Relaxed structures: amorphous SiO2/HfO2 with an oxide layer of 50% Ca and 50% Mo

Each slab has the added oxide between SiO2 below and HfO2 above. Learned potentials melted, quenched and relaxed it. DFT then relaxed only its middle, for up to 12 steps.

A slab (Ca4Hf24Mo4O112Si24), relaxed in r2SCAN:
168
Lattice="10.5 0 0 0 10.5 0 0 0 30" pbc="T T F"
O 1.498 8.148 5.303
O 4.139 8.991 5.433
O 9.318 9.075 5.405
O 3.448 6.298 5.723
O 6.758 9.815 5.673
Si 2.994 7.885 5.906
Si 0.307 8.926 6.094
O 0.81 10.486 6.198
Si 8.231 9.89 6.331
Si 5.265 9.789 6.359
O 5.073 0.924 6.534
O 8.931 0.849 6.723
O 4.364 3.748 6.764
O 0.397 2.699 6.976
Si 3.603 5.219 6.984
Si 0.012 1.104 7.086
Si 4.455 2.186 7.371
O 2.082 4.79 7.415
O 2.825 8.132 7.514
O 10.45 8.149 7.513
O 2.952 1.601 7.569
O 5.263 8.869 7.737
O 8.076 9.159 7.764
Si 1.056 3.74 8.084
O 4.382 6.175 8.092
O 8.307 6.559 8.184
Si 9.045 8.014 8.342
Si 4.171 7.804 8.372
O 0.596 0.721 8.584
O 5.297 2.321 8.77
Si 2.056 1.378 8.902
O 6.665 4.502 8.885
O 10.365 4.466 8.891
O 1.795 2.931 9.302
Si 7.556 5.769 9.376
Si 5.784 3.472 9.84
O 3.98 8.181 9.908
O 9.382 8.337 9.883
O 2.715 0.528 10.072
O 6.586 6.808 10.148
Si 10.211 4.913 10.404
O 8.666 5.353 10.502
O 0.796 6.111 10.538
O 4.4 3.87 10.663
O 6.803 3.233 11.135
Si 3.914 8.211 11.519
Si 9.382 8.614 11.47
O 0.025 3.856 11.594
Si 2.734 0.542 11.694
Si 6.705 7.075 11.758
Si 1.249 6.812 11.917
O 9.451 10.15 11.899
O 2.813 7.117 11.955
O 3.813 1.668 12.106
O 5.361 7.88 12.124
O 8.054 7.903 12.05
O 0.293 8.084 12.127
O 3.321 9.598 12.113
Si 3.939 3.277 12.15
O 1.285 0.819 12.353
O 6.73 5.634 12.485
O 2.482 3.805 12.619
Si 6.68 4.025 12.584
Si 0.943 4.199 12.898
Si 10.348 0.366 13.074
O 5.185 3.658 13.137
O 0.961 5.792 13.127
O 9.366 1.639 13.355
O 7.804 3.659 13.719
O 0.104 3.693 14.22
Si 9.132 2.872 14.333
O 5.065 9.366 14.284
O 0.14 10.14 14.454
O 7.667 7.636 14.704
O 3.424 2.581 14.905
O 3.447 7.185 14.946
Ca 1.692 8.669 14.981
O 10.486 7.19 15.149
Mo 8.881 7.29 15.84
O 6.801 0.237 15.938
O 8.895 2.705 15.917
Mo 5.328 9.809 15.89
O 3.767 0.316 16.321
Ca 6.856 4.314 16.399
Mo 3.534 2.162 16.527
Ca 0.262 4.561 16.524
O 8.668 5.623 16.49
O 2.363 5.274 16.585
O 5.116 5.697 16.569
Mo 3.561 6.545 16.567
Ca 8.774 0.481 17.016
O 5.131 2.879 17.027
O 5.303 8.389 16.98
O 1.9 2.7 17.086
O 2.256 8.058 17.052
O 8.869 8.617 17.069
O 7.322 1.693 18.739
O 3.79 6.852 18.673
O 3.608 1.655 18.769
O 10.461 1.688 18.812
O 0.097 4.203 18.84
O 7.135 4.194 18.828
O 0.087 6.964 18.782
O 7.169 7.001 18.863
O 0.146 9.498 18.88
O 7.174 9.525 18.903
O 3.616 4.107 19.029
Hf 1.852 8.209 19.022
O 3.67 9.384 19.014
Hf 1.851 2.905 19.234
Hf 5.377 2.927 19.201
Hf 5.448 8.194 19.175
Hf 8.898 8.165 19.202
Hf 8.881 2.908 19.368
Hf 0.136 0.308 20.414
Hf 3.621 0.288 20.396
Hf 7.154 0.335 20.412
Hf 0.16 5.635 20.365
Hf 3.659 5.596 20.378
Hf 7.135 5.621 20.376
O 1.941 6.732 20.484
O 1.862 1.477 20.614
O 5.411 1.468 20.562
O 5.379 6.741 20.639
O 8.904 6.719 20.669
O 8.874 1.505 20.791
O 1.816 4.219 20.842
O 5.442 4.205 20.827
O 1.861 9.477 20.834
O 8.909 9.458 20.84
O 8.876 4.236 20.867
O 5.443 9.462 20.854
O 0.146 0.117 22.529
O 3.631 0.11 22.524
O 7.15 0.112 22.529
O 0.147 5.366 22.524
O 3.647 5.362 22.527
O 7.129 5.365 22.529
O 0.141 2.843 22.727
O 3.64 2.833 22.711
O 7.135 2.839 22.717
O 0.146 8.089 22.716
O 3.644 8.085 22.718
O 7.147 8.089 22.726
Hf 1.893 3.956 23.008
Hf 5.386 3.959 23.012
Hf 8.888 3.954 23.009
Hf 1.894 9.207 23.01
Hf 5.393 9.2 23.008
Hf 8.897 9.208 23.016
Hf 0.142 1.37 24.113
Hf 3.638 1.369 24.105
Hf 7.138 1.372 24.107
Hf 0.145 6.623 24.107
Hf 3.643 6.619 24.111
Hf 7.142 6.618 24.113
O 1.889 0.079 24.485
O 5.388 0.078 24.472
O 8.896 0.08 24.487
O 1.895 2.521 24.536
O 5.385 2.519 24.536
O 8.884 2.52 24.535
O 1.895 5.329 24.479
O 5.388 5.327 24.49
O 8.891 5.329 24.476
O 1.893 7.771 24.537
O 5.392 7.769 24.538
O 8.898 7.769 24.539

A slab (Ca4Hf24Mo4O112Si24), relaxed in r2SCAN:
168
Lattice="10.5 0 0 0 10.5 0 0 0 30" pbc="T T F"
O 9.98 6.447 5.31
O 8.835 9.25 5.331
O 8.344 1.584 5.737
O 1.002 4.284 5.656
Si 9.176 7.733 5.948
O 4.013 0.08 6.112
O 3.7 4.014 6.073
O 8.813 4.104 6.051
O 7.734 7.048 6.14
O 5.351 8.254 6.104
O 2.123 1.965 6.177
Si 10.143 5.045 6.15
Si 8.335 0.041 6.26
O 6.27 3.27 6.322
Si 2.203 3.553 6.482
O 1.362 9.98 6.535
Si 7.845 2.907 6.573
O 6.756 10.362 6.599
O 5.545 5.747 6.692
Si 5.262 9.753 6.728
Si 2.582 0.539 6.764
Si 6.294 7.138 6.821
Si 5.084 4.227 6.89
O 10.095 8.07 7.245
O 9.394 0.018 7.515
Si 0.196 9.522 7.601
O 10.331 5.324 7.753
O 1.98 3.914 8.07
O 7.871 2.614 8.188
O 4.989 9.603 8.315
O 2.798 0.661 8.363
O 6.611 7.559 8.369
O 4.756 4.007 8.459
Si 0.583 4.335 8.799
O 10.26 2.956 8.972
O 0.914 9.46 9.049
Si 5.955 8.725 9.27
Si 8.792 2.56 9.483
Si 1.984 0.065 9.668
O 7.215 9.619 9.682
Si 4.809 3.527 10.006
O 1.03 5.19 10.074
O 8.869 1.101 10.15
O 5.928 2.374 10.361
O 2.515 7.436 10.542
O 5.076 8.186 10.495
O 1.136 1.116 10.579
O 8.328 3.655 10.582
O 3.466 2.883 10.736
O 3.074 9.921 10.67
Si 8.093 10.346 10.789
O 5.03 4.861 10.927
Si 1.65 6.207 11.144
Si 3.619 8.479 11.164
O 9.124 9.247 11.371
O 7.087 0.428 11.906
Si 6.205 1.771 11.879
O 0.021 3.279 11.888
O 0.316 6.74 11.923
Si 0.728 1.797 12
O 2.693 5.494 12.139
Si 3.552 2.44 12.328
Si 4.257 5.12 12.336
O 4.764 1.386 12.518
Mo 8.73 3.726 12.45
Mo 10.163 8.332 12.611
O 6.987 2.936 12.701
O 3.84 8.35 12.746
O 2.123 1.951 12.839
O 8.55 5.353 12.771
O 10.143 1.021 12.905
O 1.072 9.196 12.895
O 4.078 3.733 13.212
O 5.118 6.118 13.233
Si 4.601 7.525 13.97
O 9.287 8.167 14.072
O 9.098 3.053 14.15
O 0.663 5.478 14.544
O 5.754 8.302 14.73
O 8.152 0.338 14.803
Mo 9.619 1.206 14.821
O 0.528 0.015 15.136
O 3.551 7.016 15.085
Ca 4.144 4.945 15.757
O 0.803 7.89 15.905
Mo 0.681 6.059 16.122
Ca 7.45 9.003 16.076
O 9.597 2.041 16.348
Ca 7.948 3.838 16.319
Si 0.695 9.463 16.386
Ca 4.141 8.674 16.612
O 6.064 4.949 16.728
O 2.13 5.253 16.82
O 9.62 5.432 16.776
O 5.811 10.137 16.923
O 2.083 9.782 17.119
O 9.826 9.592 17.203
O 7.84 4.007 18.539
O 4.208 6.638 18.543
O 7.662 1.324 18.648
O 4.086 4.102 18.565
O 0.674 6.632 18.616
O 7.643 9.276 18.627
O 4.145 1.356 18.679
O 0.66 4.049 18.736
Hf 5.941 5.25 18.728
O 7.692 6.53 18.7
O 0.656 1.055 18.794
O 4.152 9.325 18.772
Hf 5.918 10.485 18.849
Hf 9.263 0.082 18.924
Hf 2.545 0.13 18.983
Hf 2.418 5.187 19.009
Hf 9.436 5.225 19.044
Hf 0.656 2.607 20.209
Hf 4.214 2.705 20.18
Hf 7.656 2.663 20.193
O 5.956 3.834 20.245
Hf 4.226 7.86 20.184
Hf 7.639 7.897 20.165
O 2.179 9.044 20.181
O 9.588 9.023 20.177
Hf 0.663 7.777 20.279
O 5.938 9.029 20.419
O 2.425 3.769 20.466
O 9.411 3.782 20.501
O 5.923 1.323 20.642
O 2.453 6.495 20.638
O 5.89 6.527 20.596
O 2.442 1.284 20.679
O 9.37 1.262 20.656
O 9.431 6.494 20.675
O 0.665 2.412 22.318
O 4.164 2.41 22.322
O 7.668 2.415 22.324
O 0.67 7.661 22.331
O 4.179 7.664 22.329
O 7.674 7.666 22.334
O 0.67 5.14 22.517
O 4.17 5.141 22.516
O 7.67 5.142 22.523
O 0.67 10.387 22.512
O 4.17 10.388 22.519
O 7.67 10.392 22.525
Hf 2.419 1.006 22.803
Hf 5.919 1.006 22.81
Hf 9.421 1.007 22.806
Hf 2.421 6.257 22.811
Hf 5.922 6.258 22.816
Hf 9.422 6.26 22.816
Hf 0.668 3.67 23.901
Hf 4.166 3.671 23.903
Hf 7.668 3.671 23.908
Hf 0.672 8.925 23.909
Hf 4.171 8.922 23.91
Hf 7.672 8.924 23.915
O 2.417 2.381 24.271
O 5.917 2.381 24.277
O 9.419 2.382 24.275
O 2.419 4.821 24.332
O 5.916 4.82 24.339
O 9.421 4.822 24.336
O 2.424 7.632 24.28
O 5.922 7.634 24.285
O 9.422 7.633 24.288
O 2.418 10.074 24.334
O 5.918 10.074 24.339
O 9.425 10.075 24.336

A slab (Ca4Hf24Mo4O112Si24), relaxed in r2SCAN:
168
Lattice="10.5 0 0 0 10.5 0 0 0 30" pbc="T T F"
O 6.786 10.088 5.36
O 1.712 0.873 5.489
O 9.535 0.22 5.565
O 4.285 0.281 5.553
O 4.627 8.132 5.62
O 7.779 2.079 5.92
O 3.583 2.873 5.912
O 4.343 5.45 5.867
O 2.183 6.984 5.935
Si 5.308 9.598 5.971
Si 8.001 0.454 6.098
Si 3.167 1.306 6.121
O 9.868 6.897 6.245
Si 0.483 0.132 6.3
Si 3.774 6.914 6.331
O 8.024 4.979 6.511
O 0.832 9.074 6.574
Si 4.42 4.039 6.695
Si 0.841 7.464 6.723
Si 7.532 3.424 6.843
O 5.934 3.531 6.902
Si 8.569 6.41 7.134
O 7.524 7.674 7.376
O 5.565 9.463 7.568
O 7.997 10.326 7.627
O 0.487 0.898 7.747
O 3.092 1.121 7.726
O 3.866 6.94 7.976
Si 7.041 9.083 8.129
O 8.294 2.97 8.195
O 3.903 4.361 8.209
O 1.005 6.893 8.247
O 9.058 6.115 8.644
Si 1.804 0.98 8.692
Si 3.947 5.738 9.082
Si 10.411 6.494 9.381
O 1.823 2.297 9.654
O 7.013 8.834 9.689
O 1.852 10.207 9.715
Si 7.994 2.721 9.809
O 6.353 2.86 10.022
O 5.29 5.927 9.967
O 8.201 1.14 10.234
O 0.33 5.182 10.207
O 2.793 5.64 10.16
O 10.333 7.676 10.529
O 8.781 3.617 10.839
Si 2.483 2.497 11.119
O 4.002 2.968 11.101
Si 1.636 5.218 11.128
Si 1.346 10.396 11.244
Si 6.841 8.804 11.285
O 10.334 0.321 11.355
Si 5.594 3.066 11.414
Si 5.554 6.053 11.591
Si 8.757 0.582 11.651
O 5.528 9.729 11.677
O 1.66 3.739 11.822
O 6.697 7.251 11.751
O 2.235 1.099 11.914
O 8.103 9.6 11.922
Si 0.491 7.7 12.01
O 6.022 4.502 12.065
O 1.507 9.008 12.111
O 1.431 6.373 12.243
O 5.811 1.831 12.526
O 4.292 6.399 12.458
Ca 9.781 3.581 12.738
Si 5.353 0.278 12.893
O 8.637 1.576 12.913
O 9.957 7.662 13.238
O 4.017 0.182 13.746
O 6.387 10.312 14.13
Ca 3.353 6.338 14.33
Ca 2.252 9.518 14.39
O 2.307 4.341 14.482
O 10.319 5.334 14.548
Si 10.463 6.929 14.644
Ca 7.308 1.789 14.71
O 0.63 0.45 14.807
O 1.443 7.482 14.921
O 4.533 8.276 14.864
O 10.267 2.904 15.107
Mo 5.142 9.773 15.539
Mo 1.131 3.903 15.68
O 9.339 7.477 15.774
O 8.537 0.372 15.945
O 5.356 1.344 16.1
O 6.898 5.957 16.197
Mo 10.223 0.491 16.291
O 3.469 10.113 16.321
O 2.216 2.572 16.441
O 6.175 9.237 16.862
O 1.126 5.098 17.046
Mo 8.21 6.667 16.993
Hf 3.714 1.479 17.203
O 0.329 9.531 17.157
O 10.411 1.798 17.54
O 9.143 5.412 17.685
O 4.33 2.934 18.493
O 7.733 7.622 18.557
O 4.873 0.312 18.744
O 2.334 0.465 18.728
O 7.295 3.513 18.803
O 2.301 7.276 18.782
O 4.989 7.542 18.772
O 7.414 0.42 18.93
Hf 1.199 9.026 18.987
Hf 6.112 9.083 19.047
Hf 0.978 5.7 19.095
Hf 6.09 2.025 19.24
O 1.721 3.741 19.174
Hf 0.888 1.905 19.33
O 10.357 7.601 19.441
O 10.436 10.418 19.795
O 9.828 5.3 20.216
O 9.731 2.307 20.315
Hf 3.771 7.185 20.294
Hf 3.49 3.755 20.354
Hf 8.393 3.881 20.376
O 4.574 5.355 20.372
Hf 8.643 7.122 20.416
Hf 3.629 0.274 20.476
Hf 8.661 0.446 20.451
O 4.854 9.131 20.71
O 4.724 2.05 20.785
O 2.102 5.637 20.826
O 7.677 9.001 20.767
O 2.231 9.119 20.772
O 2.16 1.896 20.932
O 7.326 2.053 20.946
O 7.399 5.625 20.899
O 3.331 0.299 22.539
O 8.58 0.297 22.537
O 3.331 3.802 22.54
O 8.582 3.798 22.536
O 3.332 7.301 22.538
O 8.581 7.297 22.537
O 0.803 0.3 22.734
O 6.052 0.298 22.732
O 0.803 3.798 22.735
O 6.053 3.798 22.734
O 0.803 7.3 22.733
O 6.052 7.298 22.732
Hf 1.915 2.05 23.023
Hf 7.165 2.048 23.019
Hf 7.166 5.548 23.019
Hf 1.916 5.551 23.023
Hf 7.165 9.049 23.019
Hf 1.917 9.05 23.022
Hf 4.58 0.297 24.123
Hf 9.829 0.297 24.123
Hf 4.58 3.798 24.124
Hf 9.828 3.798 24.122
Hf 4.579 7.297 24.123
Hf 9.828 7.297 24.122
O 0.474 2.047 24.547
O 5.724 2.048 24.545
O 3.282 2.051 24.497
O 8.531 2.051 24.494
O 0.472 5.548 24.545
O 5.724 5.547 24.544
O 8.532 5.55 24.495
O 3.282 5.555 24.498
O 0.474 9.048 24.546
O 5.725 9.047 24.542
O 8.531 9.049 24.494
O 3.282 9.051 24.498

A slab (Ca4Hf24Mo4O112Si24), relaxed in r2SCAN:
168
Lattice="10.5 0 0 0 10.5 0 0 0 30" pbc="T T F"
O 9.969 1.146 5.55
O 10.209 9.089 5.462
O 5.078 9.391 5.527
O 7.659 10.104 5.452
O 5.818 1.536 5.567
O 4.571 6.675 5.643
O 2.568 8.235 5.662
O 1.618 2.688 5.812
Si 6.171 0 6.028
O 4.926 4.071 6.014
Si 9.177 10.267 5.982
O 2.42 5.132 6.054
Si 4.148 8.184 6.117
O 7.561 3.459 6.202
Si 1.2 8.951 6.176
O 1.77 10.483 6.188
Si 0.911 1.338 6.319
Si 6.017 2.934 6.406
Si 4.015 5.354 6.431
Si 1.333 4.062 6.647
O 10.188 4.301 6.654
Si 8.727 3.839 7.291
O 0.701 8.116 7.48
O 9.097 10.41 7.622
O 6.209 0.022 7.658
O 4.386 8.223 7.739
O 0.667 1.459 7.918
O 5.759 2.565 7.977
O 4.184 5.686 8.04
O 1.819 3.884 8.169
O 8.077 5.046 8.152
O 8.884 2.545 8.264
Si 9.695 1.157 8.508
Si 5.887 1.155 8.768
Si 4.749 7.035 8.8
O 1.357 6.243 9.004
O 6.361 6.863 9.009
Si 0.97 7.788 9.015
O 2.183 8.95 9.223
O 4.462 0.288 9.338
Si 7.284 5.595 9.435
Si 1.75 4.778 9.522
Si 3.589 9.463 9.875
O 6.856 1.101 10.048
O 9.781 0.801 10.055
O 4.332 7.962 10.126
O 0.578 4.003 10.326
O 6.467 4.452 10.268
O 0.024 8.056 10.3
O 8.382 6.24 10.383
O 2.914 5.047 10.681
O 2.092 2.106 11.414
O 3.125 10.046 11.36
Si 9.819 0.955 11.66
Si 6.878 1.062 11.678
Si 0.935 3.248 11.711
Si 0.325 7.5 11.817
Si 6.55 4.101 11.898
Si 8.591 5.961 11.958
O 1.89 7.091 11.955
Si 2.151 0.625 12.062
O 10.179 6.045 12.107
O 0.621 0.127 12.175
O 8.337 0.551 12.178
O 6.41 2.507 12.153
O 10.1 2.471 12.161
Si 2.468 5.575 12.218
O 8.076 4.486 12.329
O 5.802 0.034 12.37
O 1.552 4.319 12.747
O 5.516 4.942 12.729
O 7.877 7.135 12.778
O 10.153 8.471 12.906
Ca 5.759 7.082 13.419
O 2.909 0.766 13.528
O 3.406 5.826 13.507
Mo 4.528 10.386 13.729
O 4.202 8.721 13.853
Mo 8.963 8.169 14.39
O 4.671 3.083 14.849
O 7.273 8.454 14.803
Mo 4.251 4.76 14.885
O 9.333 6.63 15.028
O 5.159 0.336 15.237
O 5.61 5.811 15.371
O 9.867 9.337 15.459
O 7.298 3.258 15.83
O 10.039 2.453 15.857
O 3.179 4.809 16.221
Ca 7.598 6.09 16.536
Mo 8.679 2.754 16.82
Ca 5.606 1.976 16.912
O 7.871 1.123 17.263
O 1.631 8.111 17.289
Hf 10.434 8.942 17.384
O 8.748 4.537 17.518
O 8.944 7.594 17.607
O 4.063 2.243 18.611
Ca 2.762 4.396 18.676
O 4.117 6.433 18.718
O 1.067 10.051 18.848
O 9.129 2.572 18.93
O 6.949 6.157 18.95
O 1.406 2.525 19.005
O 6.609 2.729 18.978
O 1.401 6.184 19.019
O 3.72 9.672 18.976
O 9.125 9.744 18.959
Hf 2.712 7.795 19.064
O 6.585 9.685 19.077
Hf 7.865 8.065 19.314
Hf 2.663 0.919 19.357
Hf 7.91 0.898 19.398
Hf 7.866 4.33 19.399
Hf 5.238 6.179 20.435
Hf 0.148 2.726 20.494
Hf 5.178 2.665 20.502
O 4.211 4.406 20.459
O 9.461 4.607 20.477
O 9.439 7.776 20.505
Hf 0.31 6.152 20.608
Hf 5.138 9.63 20.552
Hf 0.029 9.737 20.581
O 4.065 0.94 20.847
O 9.384 0.95 20.81
O 4.118 7.873 20.771
O 1.45 8.041 20.897
O 1.408 0.892 21.028
O 6.62 0.972 20.976
O 6.664 4.422 21.017
O 6.64 7.903 20.978
O 1.375 4.383 21.056
O 0.246 2.679 22.661
O 5.496 2.682 22.665
O 0.251 6.183 22.663
O 5.5 6.18 22.664
O 0.249 9.684 22.664
O 5.499 9.683 22.665
O 2.774 2.682 22.863
O 8.025 2.68 22.86
O 2.778 6.18 22.861
O 8.027 6.181 22.858
O 2.777 9.682 22.861
O 8.026 9.681 22.867
Hf 1.664 0.93 23.146
Hf 1.664 4.431 23.148
Hf 6.913 4.431 23.147
Hf 1.666 7.931 23.147
Hf 6.915 7.93 23.149
Hf 6.914 0.931 23.15
Hf 9.501 2.679 24.248
Hf 9.5 6.179 24.249
Hf 4.249 2.68 24.252
Hf 4.252 6.179 24.251
Hf 4.251 9.681 24.25
Hf 9.503 9.68 24.252
O 0.299 0.932 24.62
O 5.547 0.932 24.623
O 0.296 4.43 24.618
O 5.547 4.43 24.621
O 0.298 7.932 24.619
O 5.548 7.929 24.621
O 3.106 0.931 24.674
O 8.357 0.933 24.676
O 3.105 4.431 24.676
O 8.355 4.431 24.671
O 3.107 7.931 24.673
O 8.357 7.928 24.675

A slab (Ca4Hf24Mo4O112Si24), relaxed in r2SCAN:
168
Lattice="10.5 0 0 0 10.5 0 0 0 30" pbc="T T F"
O 7.376 3.233 5.181
O 6.539 0.26 5.59
Si 7.037 1.801 5.967
O 9.09 5.178 6.082
O 6.461 5.6 6.136
Si 7.638 4.477 6.222
O 8.537 1.467 6.494
O 4.227 7.091 6.595
O 10.352 9.984 6.551
O 5.668 2.308 6.706
O 6.605 8.215 6.654
O 0.634 2.072 6.775
O 10.481 7.232 6.81
Si 6.073 9.755 6.806
O 4.453 9.65 6.943
Si 5.798 6.813 6.965
Si 9.944 0.983 7.081
O 2.06 8.692 7.077
O 3.15 3.108 7.172
O 0.946 4.693 7.183
Si 10.15 5.696 7.207
Si 0.469 8.68 7.327
Si 3.575 8.362 7.413
Si 1.544 3.213 7.513
O 7.687 3.846 7.72
Si 4.573 2.698 7.832
O 6.627 10.364 8.222
O 5.784 6.479 8.572
O 9.738 0.863 8.681
O 5.279 3.87 8.747
O 9.519 5.755 8.7
O 4.537 1.378 8.788
O 0.088 8.867 8.909
O 3.736 7.984 9.002
O 1.504 2.949 9.1
Si 6.876 3.673 9.105
Si 5.978 0.838 9.354
O 6.966 2.129 9.589
Si 4.597 6.772 9.664
Si 0.066 10.331 9.655
O 1.567 0.502 9.879
O 3.505 5.559 9.89
O 7.473 4.746 10.137
Si 8.91 5.507 10.151
Si 1.843 2.025 10.415
O 5.916 0.062 10.733
O 3.184 2.909 10.817
O 8.819 6.946 10.886
O 9.879 4.523 11.009
O 9.814 10.117 11.041
Si 3.156 4.514 11.075
O 5.278 7.176 11.069
O 1.057 2.027 11.849
O 1.766 4.972 11.882
O 4.34 4.808 12.165
Si 5.339 10.325 12.212
O 3.787 10.24 12.329
Si 0.186 4.824 12.372
Si 8.763 7.148 12.501
Si 5.82 7.411 12.594
Si 10.038 9.878 12.637
O 6.113 8.996 12.768
O 7.25 6.671 12.903
O 8.968 8.667 13.017
O 9.973 6.146 13.056
O 0.956 9.414 13.105
O 9.693 0.879 13.285
O 5.943 1.008 13.271
Si 0.364 2.013 13.324
O 10.498 3.624 13.477
Ca 2.878 8.746 13.568
O 4.67 7.036 13.681
O 2.951 3.376 13.947
Mo 3.615 4.926 13.885
O 2.293 5.986 14.442
O 1.151 1.68 14.732
Mo 5.771 0.805 15.086
O 4.786 4.816 15.239
O 8.088 4.42 15.321
O 4.705 9.961 15.333
O 7.288 7.121 15.783
O 7.268 0.35 15.877
O 5.216 2.299 15.863
Ca 4.776 7.095 16.035
O 2.639 8.376 16.025
Ca 1.199 5.054 16.247
O 10.467 9.266 16.182
Si 1.5 1.81 16.294
Mo 7.924 5.602 16.494
O 2.472 3.059 16.683
Ca 8.229 8.999 16.678
O 2.381 0.461 16.803
O 9.697 6.118 16.854
Mo 1.448 9.152 17.028
O 3.19 5.62 17.104
O 0.168 1.83 17.225
Hf 4.408 3.917 17.174
O 6.191 5.273 17.221
O 1.211 7.796 18.256
O 4.694 2.208 18.414
O 8.055 2.245 18.596
O 8.213 4.988 18.589
O 8.04 7.516 18.61
O 1.052 5.187 18.701
O 4.702 7.442 18.652
O 8.227 10.227 18.673
O 1.159 10.251 18.725
O 4.784 10.208 18.775
Hf 3.114 0.966 18.854
Hf 9.774 1.17 18.936
O 4.61 4.867 19.042
Hf 9.806 6.286 18.997
Hf 3.046 6.158 19.08
Hf 6.395 1.193 19.166
Hf 6.303 6.169 19.194
O 2.036 2.39 19.569
O 9.92 2.617 20.281
Hf 8.062 3.628 20.292
O 2.842 7.845 20.343
O 9.986 7.833 20.304
Hf 4.69 8.88 20.276
Hf 8.129 8.919 20.269
Hf 1.104 3.905 20.354
Hf 1.166 9.001 20.368
O 6.401 7.783 20.528
O 6.536 2.422 20.611
O 9.836 5.136 20.699
O 6.482 10.277 20.7
O 2.942 10.393 20.653
O 9.925 10.367 20.683
O 2.643 5.155 20.771
O 6.744 5.152 20.771
O 1.175 3.925 22.412
O 4.669 3.926 22.411
O 8.172 3.931 22.406
O 1.17 9.177 22.409
O 4.678 9.178 22.407
O 8.169 9.179 22.409
O 1.171 1.202 22.609
O 4.675 1.202 22.602
O 8.173 1.207 22.593
O 1.175 6.451 22.604
O 4.672 6.454 22.601
O 8.172 6.454 22.602
Hf 2.922 0.089 22.892
Hf 6.425 0.086 22.891
Hf 9.92 0.089 22.893
Hf 2.923 5.337 22.897
Hf 6.421 5.338 22.892
Hf 9.922 5.34 22.892
Hf 1.172 2.675 23.996
Hf 4.674 2.671 23.994
Hf 8.172 2.673 23.988
Hf 1.172 7.923 23.992
Hf 4.674 7.923 23.992
Hf 8.171 7.923 23.993
O 2.924 1.524 24.42
O 6.427 1.522 24.417
O 9.917 1.525 24.419
O 2.922 3.965 24.37
O 6.421 3.964 24.362
O 9.921 3.966 24.363
O 2.924 6.775 24.42
O 6.421 6.772 24.419
O 9.922 6.775 24.418
O 2.922 9.216 24.361
O 6.422 9.215 24.367
O 9.917 9.216 24.364
